Relaxed structures: P-6m2 WN(0001) on R3m MoS2(0001)

4 cells of WN(0001) on 3 of MoS2(0001), with [11-20] along [10-10]; the film is strained by −3.3% and −3.3% in the plane and +2.5% along its normal. The learned potential PET-MAD placed the film on the substrate, for up to three pairs of terminations. DFT then relaxed up to 6 Å on each side of the interface, with the rest of the substrate held and the rest of the film rigid, and the same atoms of each slab alone.

The interface (12 Mo, 16 N, 24 S and 16 W atoms), relaxed in r2SCAN+rVV10:
68
Lattice="0 5.5037 0 -4.7663 -2.7519 0 0 0 48" pbc="T T F"
S -3.18 -1.825 7.136
S -1.591 0.926 7.136
S -0.002 3.678 7.136
Mo -3.18 0.008 8.69
Mo -0.003 0.008 8.69
Mo -1.591 2.76 8.69
S -3.179 -1.824 10.244
S -1.591 0.927 10.244
S -0.002 3.679 10.244
S -3.178 0 13.279
S 0 0 13.279
S -1.589 2.752 13.279
Mo -1.589 -0.917 14.833
Mo -3.178 1.835 14.833
Mo 0 1.835 14.833
S -3.178 0 16.389
S 0 0 16.389
S -1.589 2.752 16.389
S -1.589 -0.917 19.482
S -3.178 1.835 19.482
S 0 1.835 19.482
Mo -3.178 -1.835 21.036
Mo -1.589 0.917 21.036
Mo 0 3.669 21.036
S -1.589 -0.917 22.591
S -3.178 1.835 22.591
S 0 1.835 22.591
S -1.609 0.925 25.605
S -3.186 -1.828 25.704
S -0.01 3.668 25.726
Mo -3.109 0.03 27.203
Mo -0.079 0.058 27.182
Mo -1.611 2.676 27.201
S -1.587 0.915 28.748
S -4.757 0.924 29.045
S -3.176 3.649 29.041
W -3.965 -0.505 30.993
W -3.931 2.274 31.002
W -1.583 3.679 31.009
W -1.572 0.902 31.098
N -3.166 0.917 32.541
N -0.76 2.292 32.541
N -3.157 3.664 32.527
N -0.77 5.023 32.544
W -3.95 -0.477 33.977
W -1.566 0.913 33.974
W -3.937 2.295 33.984
W -1.58 3.658 33.983
N -3.154 0.914 35.464
N -0.77 2.288 35.464
N -3.153 3.668 35.465
N -0.769 5.043 35.459
W -3.949 -0.464 36.928
W -1.566 0.912 36.928
W -3.949 2.287 36.928
W -1.566 3.663 36.928
N -3.151 0.912 38.338
N -0.768 2.288 38.338
N -3.151 3.664 38.338
N -0.768 5.04 38.338
W -3.94 -0.461 39.859
W -1.557 0.915 39.859
W -3.94 2.291 39.859
W -1.557 3.667 39.859
N -3.146 0.914 41.032
N -0.762 2.29 41.032
N -3.146 3.666 41.032
N -0.762 5.042 41.032

The strained slab of P-6m2 WN(0001) alone (16 N and 16 W atoms), relaxed in r2SCAN+rVV10:
32
Lattice="0 5.5037 0 -4.7663 -2.7519 0 0 0 23.04" pbc="T T F"
W -3.957 -0.445 6.513
W -1.574 0.931 6.513
W -3.957 2.307 6.513
W -1.574 3.683 6.513
N -3.159 -1.816 7.987
N -0.776 -0.44 7.987
N -3.159 0.936 7.987
N -0.776 2.312 7.987
W -3.959 -0.449 9.436
W -1.575 0.927 9.436
W -3.959 2.303 9.436
W -1.575 3.679 9.436
N -3.167 -1.828 10.913
N -0.784 -0.452 10.913
N -3.167 0.923 10.913
N -0.784 2.299 10.913
W -3.969 -0.466 12.381
W -1.586 0.91 12.381
W -3.969 2.286 12.381
W -1.586 3.662 12.381
N -3.171 0.91 13.791
N -0.788 2.286 13.791
N -3.171 3.662 13.791
N -0.788 5.038 13.791
W -3.96 -0.463 15.312
W -1.577 0.913 15.312
W -3.96 2.289 15.312
W -1.577 3.665 15.312
N -3.165 0.913 16.485
N -0.782 2.289 16.485
N -3.165 3.665 16.485
N -0.782 5.04 16.485

The interface (12 Mo, 16 N, 24 S and 16 W atoms), relaxed in r2SCAN+rVV10:
68
Lattice="0 5.5037 0 -4.7663 -2.7519 0 0 0 48" pbc="T T F"
S -3.18 -1.825 6.907
S -1.591 0.926 6.907
S -0.002 3.678 6.907
Mo -3.18 0.008 8.461
Mo -0.003 0.008 8.461
Mo -1.591 2.76 8.461
S -3.179 -1.824 10.015
S -1.591 0.927 10.015
S -0.002 3.679 10.015
S -3.178 0 13.05
S 0 0 13.05
S -1.589 2.752 13.05
Mo -1.589 -0.917 14.605
Mo -3.178 1.835 14.605
Mo 0 1.835 14.605
S -3.178 0 16.16
S 0 0 16.16
S -1.589 2.752 16.16
S -1.589 -0.917 19.253
S -3.178 1.835 19.253
S 0 1.835 19.253
Mo -3.178 -1.835 20.807
Mo -1.589 0.917 20.807
Mo 0 3.669 20.807
S -1.589 -0.917 22.362
S -3.178 1.835 22.362
S 0 1.835 22.362
S -4.762 0.915 25.359
S -1.583 0.912 25.359
S -3.174 3.665 25.359
Mo -3.174 -0.002 26.907
Mo -4.762 2.748 26.912
Mo -1.583 2.747 26.907
S -4.764 0.911 28.462
S -1.586 0.913 28.459
S -3.167 3.668 28.451
N -3.535 0.705 31.179
N -1.154 2.083 31.179
N -3.54 3.457 31.191
N -1.156 4.833 31.174
W -4.334 -0.673 32.366
W -1.949 0.703 32.37
W -4.335 2.077 32.366
W -1.951 3.455 32.367
N -3.539 0.704 33.882
N -1.155 2.082 33.882
N -3.54 3.455 33.888
N -1.155 4.832 33.88
W -4.333 -0.671 35.307
W -1.95 0.704 35.306
W -4.335 2.078 35.307
W -1.95 3.456 35.307
N -3.531 -2.033 36.773
N -1.148 -0.657 36.773
N -3.531 0.719 36.773
N -1.148 2.095 36.773
W -4.322 -0.656 38.254
W -1.939 0.72 38.254
W -4.322 2.096 38.254
W -1.939 3.472 38.254
N -3.524 -2.033 39.679
N -1.141 -0.657 39.679
N -3.524 0.719 39.679
N -1.141 2.095 39.679
W -4.317 -0.653 41.139
W -1.934 0.723 41.139
W -4.317 2.099 41.139
W -1.934 3.475 41.139

The strained slab of P-6m2 WN(0001) alone (16 N and 16 W atoms), relaxed in r2SCAN+rVV10:
32
Lattice="0 5.5037 0 -4.7663 -2.7519 0 0 0 23.04" pbc="T T F"
N -3.552 0.689 6.539
N -1.169 2.065 6.539
N -3.553 3.441 6.539
N -1.169 4.817 6.539
W -4.346 -0.686 7.711
W -1.963 0.69 7.711
W -4.346 2.066 7.711
W -1.963 3.442 7.711
N -3.551 0.691 9.235
N -1.168 2.067 9.234
N -3.551 3.443 9.234
N -1.168 4.819 9.234
W -4.347 -0.686 10.654
W -1.963 0.69 10.654
W -4.346 2.066 10.654
W -1.963 3.442 10.654
N -3.546 0.7 12.12
N -1.163 2.076 12.12
N -3.546 3.452 12.12
N -1.163 4.828 12.12
W -4.338 -0.675 13.601
W -1.954 0.701 13.601
W -4.338 2.077 13.601
W -1.954 3.453 13.601
N -3.54 0.7 15.026
N -1.157 2.076 15.026
N -3.54 3.452 15.026
N -1.157 4.828 15.026
W -4.333 -0.672 16.486
W -1.95 0.704 16.486
W -4.333 2.08 16.486
W -1.95 3.456 16.486
